Relaxed structures: Pm-3m TiRu(100) on 4H SiC(10-10)

10 cells of TiRu(100) on 3 of SiC(10-10), with [03-1] along [1-210]; the film is strained by +3.9% and −4.8% in the plane and +0.5% along its normal. The learned potential PET-MAD placed the film on the substrate, for up to three pairs of terminations. DFT then relaxed up to 6 Å on each side of the interface, with the rest of the substrate held and the rest of the film rigid, and the same atoms of each slab alone.

The interface (84 C, 40 Ru, 84 Si and 40 Ti atoms), relaxed in r2SCAN+rVV10:
248
Lattice="9.2219 0 0 0 10.0628 0 0 0 43.2" pbc="T T F"
C 1.535 0.694 6.781
C 4.609 0.694 6.781
C 7.683 0.694 6.781
Si 1.536 2.399 6.843
Si 4.61 2.399 6.843
Si 7.684 2.399 6.843
C 3.072 3.258 7.4
C 6.146 3.258 7.4
C 9.22 3.258 7.4
Si 3.072 9.985 7.39
Si 6.146 9.985 7.39
Si 9.22 9.985 7.39
C 3.071 8.194 7.627
C 6.146 8.194 7.627
C 9.22 8.194 7.627
Si 3.072 5.066 7.696
Si 6.146 5.066 7.696
Si 9.22 5.066 7.696
C 1.536 5.689 8.434
C 4.61 5.689 8.434
C 7.684 5.689 8.434
Si 1.535 7.62 8.362
Si 4.609 7.62 8.362
Si 7.683 7.62 8.362
C 3.073 0.627 9.308
C 6.147 0.627 9.308
C 9.221 0.627 9.308
Si 0 2.467 9.343
Si 3.074 2.467 9.343
Si 6.148 2.467 9.343
Si 1.536 0.002 10.178
Si 4.61 0.002 10.178
Si 7.684 0.002 10.178
C 1.536 3.169 10.166
C 4.61 3.169 10.166
C 7.684 3.169 10.166
Si 1.537 5.047 10.239
Si 4.611 5.047 10.239
Si 7.685 5.047 10.239
C 1.536 8.179 10.215
C 4.61 8.179 10.215
C 7.684 8.179 10.215
C -0.001 5.664 11.083
C 3.073 5.664 11.083
C 6.147 5.664 11.083
Si 0 7.579 11.077
Si 3.074 7.579 11.077
Si 6.148 7.579 11.077
C 1.537 0.625 11.972
C 4.611 0.625 11.972
C 7.685 0.625 11.972
Si 1.537 2.516 11.972
Si 4.611 2.516 11.972
Si 7.685 2.516 11.972
Si 0 0.001 12.86
Si 3.074 0.001 12.86
Si 6.148 0.001 12.86
C 0 3.147 12.86
C 3.074 3.147 12.86
C 6.148 3.147 12.86
Si 0 5.033 12.86
Si 3.074 5.033 12.86
Si 6.148 5.033 12.86
C 0 8.178 12.86
C 3.074 8.178 12.86
C 6.148 8.178 12.86
C 1.537 5.656 13.747
C 4.611 5.656 13.747
C 7.685 5.656 13.747
Si 1.537 7.548 13.747
Si 4.611 7.548 13.747
Si 7.685 7.548 13.747
C 0 0.625 14.635
C 3.074 0.625 14.635
C 6.148 0.625 14.635
Si 0 2.516 14.635
Si 3.074 2.516 14.635
Si 6.148 2.516 14.635
Si 1.537 0.001 15.522
Si 4.611 0.001 15.522
Si 7.685 0.001 15.522
C 1.537 3.147 15.522
C 4.611 3.147 15.522
C 7.685 3.147 15.522
Si 1.537 5.033 15.522
Si 4.611 5.033 15.522
Si 7.685 5.033 15.522
C 1.537 8.178 15.522
C 4.611 8.178 15.522
C 7.685 8.178 15.522
C 0 5.656 16.409
C 3.074 5.656 16.409
C 6.148 5.656 16.409
Si 0 7.548 16.409
Si 3.074 7.548 16.409
Si 6.148 7.548 16.409
C 1.537 0.625 17.297
C 4.611 0.625 17.297
C 7.685 0.625 17.297
Si 1.537 2.516 17.297
Si 4.611 2.516 17.297
Si 7.685 2.516 17.297
Si 0 0.001 18.184
Si 3.074 0.001 18.184
Si 6.148 0.001 18.184
C 0 3.147 18.184
C 3.074 3.147 18.184
C 6.148 3.147 18.184
Si 0 5.033 18.184
Si 3.074 5.033 18.184
Si 6.148 5.033 18.184
C 0 8.178 18.184
C 3.074 8.178 18.184
C 6.148 8.178 18.184
C 1.537 5.656 19.072
C 4.611 5.656 19.072
C 7.685 5.656 19.072
Si 1.537 7.548 19.072
Si 4.611 7.548 19.072
Si 7.685 7.548 19.072
C 3.059 0.63 19.958
C 6.138 0.626 19.956
C 9.214 0.629 19.956
Si 3.059 2.52 19.987
Si 6.136 2.519 19.979
Si 9.209 2.521 19.99
Si 4.597 0.022 20.846
Si 7.677 0.02 20.849
Si 1.531 5.027 20.845
Si 4.595 5.026 20.829
Si 7.668 5.02 20.83
C 4.588 8.195 20.833
C 7.688 8.19 20.84
Si 1.523 0.018 20.853
C 1.524 3.149 20.905
C 4.597 3.147 20.881
C 7.662 3.143 20.887
C 1.542 8.187 20.851
C 9.203 5.649 21.704
C 3.071 5.652 21.724
C 6.127 5.67 21.671
Si 0.009 7.536 21.699
Si 6.124 7.548 21.66
Si 3.074 7.55 21.736
C 1.502 0.65 22.622
C 7.669 0.644 22.616
C 4.6 0.651 22.607
Si 1.496 2.531 22.738
Si 4.592 2.527 22.697
Si 7.641 2.529 22.717
Si 6.096 5.053 23.433
C 6.132 8.207 23.405
Si 6.141 0.05 23.529
Si 3.053 0.114 23.526
Si 3.055 4.97 23.496
Si 9.185 4.991 23.472
C 0.053 8.192 23.476
C 3.088 8.255 23.538
Si 9.204 0.039 23.562
C 9.15 3.118 23.639
C 6.103 3.204 23.624
C 3.077 3.094 23.662
Si 7.691 7.524 24.089
C 1.526 5.649 24.239
C 4.586 5.705 24.308
C 7.623 5.68 24.29
Si 1.586 7.462 24.325
Si 4.647 7.616 24.361
Ti 4.93 3.219 25.622
Ti 2.304 2.126 25.718
Ti 7.623 3.933 25.673
Ti 8.579 1.295 25.87
Ti 9.171 8.546 25.905
Ti 2.869 9.129 25.913
Ti 5.77 0.121 26.101
Ti 1.007 5.13 26.144
Ti 6.779 6.676 26.14
Ti 3.823 5.936 26.198
Ru 1.085 0.15 27.438
Ru 3.861 1.128 27.406
Ru 6.62 2.106 27.422
Ru 4.77 8.087 27.371
Ru 0.169 3.095 27.493
Ru 2.919 4.044 27.488
Ru 5.714 4.978 27.546
Ru 1.949 7.142 27.501
Ru 7.508 9.195 27.549
Ru 8.469 6.102 27.637
Ti 8.442 1.105 29.025
Ti 1.994 2.07 29.008
Ti 4.768 3.066 29.023
Ti 7.543 4.06 29.045
Ti 0.131 8.156 29.049
Ti 2.907 9.136 29.009
Ti 5.671 0.084 29.057
Ti 1.078 5.079 29.117
Ti 3.826 6.098 29.093
Ti 6.59 7.111 29.086
Ru 1.063 0.071 30.543
Ru 3.826 1.064 30.541
Ru 4.741 8.121 30.53
Ru 6.593 2.07 30.557
Ru 0.145 3.077 30.569
Ru 2.908 4.078 30.561
Ru 5.668 5.089 30.57
Ru 8.436 6.106 30.597
Ru 1.978 7.121 30.553
Ru 7.507 9.129 30.572
Ti 5.665 0.063 32.132
Ti 8.432 1.069 32.132
Ti 1.977 2.076 32.132
Ti 4.743 3.082 32.132
Ti 7.51 4.088 32.132
Ti 1.054 5.095 32.132
Ti 3.821 6.101 32.132
Ti 6.588 7.107 32.132
Ti 0.132 8.114 32.132
Ti 2.899 9.12 32.132
Ru 1.055 0.064 33.603
Ru 3.822 1.07 33.603
Ru 6.588 2.076 33.603
Ru 0.133 3.083 33.603
Ru 2.9 4.089 33.603
Ru 5.666 5.095 33.603
Ru 8.433 6.101 33.603
Ru 1.977 7.108 33.603
Ru 4.744 8.114 33.603
Ru 7.511 9.12 33.603
Ti 5.666 0.061 35.248
Ti 8.433 1.068 35.248
Ti 1.977 2.074 35.248
Ti 4.744 3.08 35.248
Ti 7.51 4.087 35.248
Ti 1.055 5.093 35.248
Ti 3.822 6.099 35.248
Ti 6.588 7.105 35.248
Ti 0.133 8.112 35.248
Ti 2.9 9.118 35.248
Ru 1.056 0.062 36.493
Ru 3.822 1.069 36.493
Ru 6.589 2.075 36.493
Ru 0.133 3.081 36.493
Ru 2.9 4.088 36.493
Ru 5.667 5.094 36.493
Ru 8.433 6.1 36.493
Ru 1.978 7.106 36.493
Ru 4.744 8.113 36.493
Ru 7.511 9.119 36.493

The strained slab of Pm-3m TiRu(100) alone (40 Ru and 40 Ti atoms), relaxed in r2SCAN+rVV10:
80
Lattice="9.2219 0 0 0 10.0628 0 0 0 24" pbc="T T F"
Ti 5.534 0.095 6.783
Ti 8.3 1.101 6.784
Ti 1.845 2.108 6.784
Ti 4.612 3.114 6.783
Ti 7.377 4.12 6.783
Ti 0.922 5.126 6.784
Ti 3.688 6.133 6.783
Ti 6.454 7.139 6.783
Ti 9.221 8.145 6.784
Ti 2.767 9.152 6.784
Ru 0.925 0.098 8.19
Ru 3.691 1.104 8.19
Ru 6.458 2.11 8.19
Ru 0.003 3.117 8.19
Ru 2.769 4.123 8.19
Ru 5.536 5.129 8.19
Ru 8.302 6.136 8.19
Ru 1.847 7.142 8.19
Ru 4.614 8.148 8.19
Ru 7.38 9.155 8.19
Ti 5.535 0.099 9.797
Ti 8.302 1.105 9.798
Ti 1.846 2.112 9.798
Ti 4.613 3.118 9.798
Ti 7.379 4.124 9.798
Ti 0.924 5.13 9.797
Ti 3.691 6.137 9.797
Ti 6.457 7.143 9.797
Ti 0.002 8.149 9.798
Ti 2.768 9.155 9.798
Ru 0.923 0.098 11.288
Ru 3.69 1.105 11.288
Ru 6.456 2.111 11.288
Ru 0.001 3.117 11.288
Ru 2.768 4.123 11.288
Ru 5.534 5.13 11.288
Ru 8.301 6.136 11.288
Ru 1.845 7.142 11.288
Ru 4.612 8.149 11.288
Ru 7.379 9.155 11.288
Ti 5.533 0.098 12.864
Ti 8.3 1.104 12.864
Ti 1.844 2.111 12.864
Ti 4.611 3.117 12.864
Ti 7.377 4.123 12.864
Ti 0.922 5.13 12.864
Ti 3.689 6.136 12.864
Ti 6.455 7.142 12.864
Ti 0 8.148 12.864
Ti 2.766 9.155 12.864
Ru 0.923 0.099 14.335
Ru 3.689 1.105 14.335
Ru 6.456 2.111 14.335
Ru 0.001 3.117 14.335
Ru 2.767 4.124 14.335
Ru 5.534 5.13 14.335
Ru 8.3 6.136 14.335
Ru 1.845 7.143 14.335
Ru 4.612 8.149 14.335
Ru 7.378 9.155 14.335
Ti 5.534 0.096 15.98
Ti 8.3 1.103 15.98
Ti 1.845 2.109 15.98
Ti 4.611 3.115 15.98
Ti 7.378 4.122 15.98
Ti 0.923 5.128 15.98
Ti 3.689 6.134 15.98
Ti 6.456 7.14 15.98
Ti 0 8.147 15.98
Ti 2.767 9.153 15.98
Ru 0.923 0.097 17.226
Ru 3.69 1.104 17.226
Ru 6.456 2.11 17.226
Ru 0.001 3.116 17.226
Ru 2.768 4.122 17.226
Ru 5.534 5.129 17.226
Ru 8.301 6.135 17.226
Ru 1.845 7.141 17.226
Ru 4.612 8.148 17.226
Ru 7.379 9.154 17.226

The interface (84 C, 40 Ru, 84 Si and 40 Ti atoms), relaxed in r2SCAN+rVV10:
248
Lattice="9.2219 0 0 0 10.0628 0 0 0 43.2" pbc="T T F"
C 1.535 0.694 6.768
C 4.609 0.694 6.768
C 7.683 0.694 6.768
Si 1.536 2.399 6.83
Si 4.61 2.399 6.83
Si 7.684 2.399 6.83
C 3.072 3.258 7.387
C 6.146 3.258 7.387
C 9.22 3.258 7.387
Si 3.072 9.985 7.378
Si 6.146 9.985 7.378
Si 9.22 9.985 7.378
C 3.071 8.194 7.614
C 6.146 8.194 7.614
C 9.22 8.194 7.614
Si 3.072 5.066 7.683
Si 6.146 5.066 7.683
Si 9.22 5.066 7.683
Si 1.535 7.62 8.349
Si 4.609 7.62 8.349
Si 7.683 7.62 8.349
C 1.536 5.689 8.421
C 4.61 5.689 8.421
C 7.684 5.689 8.421
C 3.073 0.627 9.295
C 6.147 0.627 9.295
C 9.221 0.627 9.295
Si 0 2.467 9.33
Si 3.074 2.467 9.33
Si 6.148 2.467 9.33
Si 1.536 0.002 10.166
Si 4.61 0.002 10.166
Si 7.684 0.002 10.166
C 1.536 3.169 10.153
C 4.61 3.169 10.153
C 7.684 3.169 10.153
Si 1.537 5.047 10.226
Si 4.611 5.047 10.226
Si 7.685 5.047 10.226
C 1.536 8.179 10.202
C 4.61 8.179 10.202
C 7.684 8.179 10.202
C -0.001 5.664 11.07
C 3.073 5.664 11.07
C 6.147 5.664 11.07
Si 0 7.579 11.064
Si 3.074 7.579 11.064
Si 6.148 7.579 11.064
C 1.537 0.625 11.96
C 4.611 0.625 11.96
C 7.685 0.625 11.96
Si 1.537 2.516 11.96
Si 4.611 2.516 11.96
Si 7.685 2.516 11.96
Si 0 0.001 12.847
Si 3.074 0.001 12.847
Si 6.148 0.001 12.847
C 0 3.147 12.847
C 3.074 3.147 12.847
C 6.148 3.147 12.847
Si 0 5.033 12.847
Si 3.074 5.033 12.847
Si 6.148 5.033 12.847
C 0 8.178 12.847
C 3.074 8.178 12.847
C 6.148 8.178 12.847
C 1.537 5.656 13.734
C 4.611 5.656 13.734
C 7.685 5.656 13.734
Si 1.537 7.548 13.734
Si 4.611 7.548 13.734
Si 7.685 7.548 13.734
C 0 0.625 14.622
C 3.074 0.625 14.622
C 6.148 0.625 14.622
Si 0 2.516 14.622
Si 3.074 2.516 14.622
Si 6.148 2.516 14.622
Si 1.537 0.001 15.509
Si 4.611 0.001 15.509
Si 7.685 0.001 15.509
C 1.537 3.147 15.509
C 4.611 3.147 15.509
C 7.685 3.147 15.509
Si 1.537 5.033 15.509
Si 4.611 5.033 15.509
Si 7.685 5.033 15.509
C 1.537 8.178 15.509
C 4.611 8.178 15.509
C 7.685 8.178 15.509
C 0 5.656 16.396
C 3.074 5.656 16.396
C 6.148 5.656 16.396
Si 0 7.548 16.396
Si 3.074 7.548 16.396
Si 6.148 7.548 16.396
C 1.537 0.625 17.284
C 4.611 0.625 17.284
C 7.685 0.625 17.284
Si 1.537 2.516 17.284
Si 4.611 2.516 17.284
Si 7.685 2.516 17.284
Si 0 0.001 18.171
Si 3.074 0.001 18.171
Si 6.148 0.001 18.171
C 0 3.147 18.171
C 3.074 3.147 18.171
C 6.148 3.147 18.171
Si 0 5.033 18.171
Si 3.074 5.033 18.171
Si 6.148 5.033 18.171
C 0 8.178 18.171
C 3.074 8.178 18.171
C 6.148 8.178 18.171
C 1.537 5.656 19.059
C 4.611 5.656 19.059
C 7.685 5.656 19.059
Si 1.537 7.548 19.059
Si 4.611 7.548 19.059
Si 7.685 7.548 19.059
C 0.005 0.625 19.952
C 3.072 0.624 19.956
C 6.143 0.624 19.951
Si 3.063 2.52 19.975
Si 6.136 2.519 19.964
Si 9.214 2.519 19.968
Si 4.607 0.012 20.85
Si 7.687 0.021 20.836
Si 1.533 5.016 20.817
Si 4.613 5.022 20.826
Si 7.681 5.023 20.81
C 1.565 8.185 20.845
C 4.63 8.184 20.839
C 7.704 8.196 20.84
Si 1.54 0.012 20.859
C 1.517 3.136 20.875
C 4.601 3.141 20.87
C 7.665 3.144 20.853
C 3.067 5.634 21.69
C 6.16 5.661 21.68
C 9.213 5.666 21.65
Si 0.023 7.53 21.679
Si 3.11 7.528 21.702
Si 6.173 7.544 21.691
C 1.532 0.632 22.64
C 4.61 0.637 22.632
C 7.695 0.648 22.606
Si 1.498 2.513 22.713
Si 4.586 2.508 22.695
Si 7.655 2.523 22.674
Si 0 5.029 23.413
Si 6.144 4.954 23.443
Si 6.165 0.087 23.481
C 9.161 3.196 23.507
Si 3.083 4.923 23.479
C 0.08 8.205 23.489
C 6.231 8.25 23.483
C 3.178 8.27 23.483
Si 3.08 0.114 23.592
Si 9.216 0.053 23.555
C 3.04 3.048 23.592
C 6.114 3.111 23.581
C 4.624 5.687 24.103
Si 1.68 7.464 24.136
C 1.539 5.668 24.177
Si 7.769 7.524 24.25
C 7.672 5.602 24.251
Si 4.721 7.484 24.274
Ru 8.164 3.538 25.505
Ru 2.574 1.77 25.581
Ru 5.43 2.654 25.71
Ru 6.163 9.214 25.704
Ru 3.247 8.539 25.821
Ru 8.926 0.487 25.898
Ru 1.569 4.55 25.97
Ru 0.426 7.595 26.038
Ru 4.331 5.498 26.099
Ru 7.094 6.357 26.126
Ti 4.25 0.537 26.987
Ti 6.99 1.47 27.083
Ti 0.536 2.469 27.159
Ti 3.37 3.457 27.265
Ti 2.391 6.497 27.328
Ti 5.12 7.458 27.331
Ti 1.452 9.61 27.269
Ti 6.094 4.392 27.38
Ti 8.918 5.413 27.35
Ti 7.898 8.576 27.363
Ru 2.406 1.466 28.819
Ru 5.172 2.444 28.836
Ru 3.304 8.544 28.847
Ru 6.061 9.543 28.823
Ru 8.844 0.486 28.892
Ru 7.949 3.443 28.866
Ru 1.497 4.446 28.906
Ru 0.548 7.52 28.916
Ru 4.236 5.472 28.968
Ru 7.002 6.498 28.959
Ti 4.234 0.457 30.304
Ti 7.001 1.46 30.333
Ti 0.559 2.467 30.349
Ti 3.33 3.467 30.368
Ti 6.093 4.485 30.396
Ti 8.859 5.498 30.383
Ti 2.394 6.507 30.379
Ti 5.152 7.514 30.37
Ti 7.916 8.523 30.384
Ti 1.47 9.531 30.355
Ru 8.854 0.464 31.924
Ru 2.398 1.47 31.924
Ru 5.165 2.477 31.924
Ru 7.931 3.483 31.924
Ru 1.476 4.489 31.924
Ru 4.243 5.495 31.924
Ru 7.009 6.502 31.924
Ru 0.554 7.508 31.924
Ru 3.321 8.514 31.924
Ru 6.087 9.52 31.924
Ti 4.243 0.466 33.446
Ti 7.009 1.472 33.446
Ti 0.554 2.478 33.446
Ti 3.321 3.485 33.446
Ti 6.087 4.491 33.446
Ti 8.854 5.497 33.446
Ti 2.398 6.504 33.446
Ti 5.165 7.51 33.446
Ti 7.932 8.516 33.446
Ti 1.476 9.522 33.446
Ru 8.854 0.461 35.027
Ru 2.398 1.467 35.027
Ru 5.165 2.474 35.027
Ru 7.932 3.48 35.027
Ru 1.476 4.486 35.027
Ru 4.243 5.492 35.027
Ru 7.009 6.499 35.027
Ru 0.554 7.505 35.027
Ru 3.321 8.511 35.027
Ru 6.087 9.518 35.027
Ti 4.244 0.464 36.456
Ti 7.011 1.47 36.456
Ti 0.555 2.476 36.456
Ti 3.322 3.482 36.456
Ti 6.089 4.489 36.456
Ti 8.855 5.495 36.456
Ti 2.4 6.501 36.456
Ti 5.166 7.508 36.456
Ti 7.933 8.514 36.456
Ti 1.478 9.52 36.456

The strained slab of Pm-3m TiRu(100) alone (40 Ru and 40 Ti atoms), relaxed in r2SCAN+rVV10:
80
Lattice="9.2219 0 0 0 10.0628 0 0 0 24" pbc="T T F"
Ru 8.728 0.565 6.761
Ru 2.273 1.571 6.761
Ru 5.039 2.577 6.761
Ru 7.806 3.584 6.761
Ru 1.351 4.59 6.761
Ru 4.117 5.596 6.761
Ru 6.884 6.603 6.761
Ru 0.428 7.609 6.761
Ru 3.195 8.615 6.761
Ru 5.962 9.621 6.761
Ti 4.117 0.565 8.025
Ti 6.884 1.571 8.025
Ti 0.429 2.578 8.025
Ti 3.195 3.584 8.025
Ti 5.962 4.59 8.025
Ti 8.728 5.597 8.025
Ti 2.273 6.603 8.025
Ti 5.04 7.609 8.025
Ti 7.806 8.615 8.025
Ti 1.351 9.622 8.025
Ru 8.728 0.566 9.67
Ru 2.273 1.572 9.67
Ru 5.04 2.578 9.67
Ru 7.806 3.584 9.67
Ru 1.351 4.591 9.67
Ru 4.117 5.597 9.67
Ru 6.884 6.603 9.67
Ru 0.429 7.61 9.67
Ru 3.195 8.616 9.67
Ru 5.962 9.622 9.67
Ti 4.118 0.566 11.128
Ti 6.884 1.572 11.128
Ti 0.429 2.578 11.128
Ti 3.196 3.585 11.128
Ti 5.962 4.591 11.128
Ti 8.729 5.597 11.128
Ti 2.273 6.604 11.128
Ti 5.04 7.61 11.128
Ti 7.806 8.616 11.128
Ti 1.351 9.622 11.128
Ru 8.729 0.566 12.696
Ru 2.273 1.572 12.696
Ru 5.04 2.579 12.696
Ru 7.806 3.585 12.696
Ru 1.351 4.591 12.696
Ru 4.118 5.597 12.696
Ru 6.884 6.604 12.696
Ru 0.429 7.61 12.696
Ru 3.195 8.616 12.696
Ru 5.962 9.622 12.696
Ti 4.118 0.568 14.217
Ti 6.884 1.574 14.217
Ti 0.429 2.58 14.217
Ti 3.196 3.587 14.217
Ti 5.962 4.593 14.217
Ti 8.729 5.599 14.217
Ti 2.273 6.606 14.217
Ti 5.04 7.612 14.217
Ti 7.806 8.618 14.217
Ti 1.351 9.624 14.217
Ru 8.729 0.563 15.799
Ru 2.273 1.569 15.799
Ru 5.04 2.575 15.799
Ru 7.806 3.582 15.799
Ru 1.351 4.588 15.799
Ru 4.118 5.594 15.799
Ru 6.884 6.601 15.799
Ru 0.429 7.607 15.799
Ru 3.196 8.613 15.799
Ru 5.962 9.62 15.799
Ti 4.119 0.566 17.228
Ti 6.886 1.572 17.228
Ti 0.43 2.578 17.228
Ti 3.197 3.584 17.228
Ti 5.963 4.591 17.228
Ti 8.73 5.597 17.228
Ti 2.275 6.603 17.228
Ti 5.041 7.61 17.228
Ti 7.808 8.616 17.228
Ti 1.353 9.622 17.228
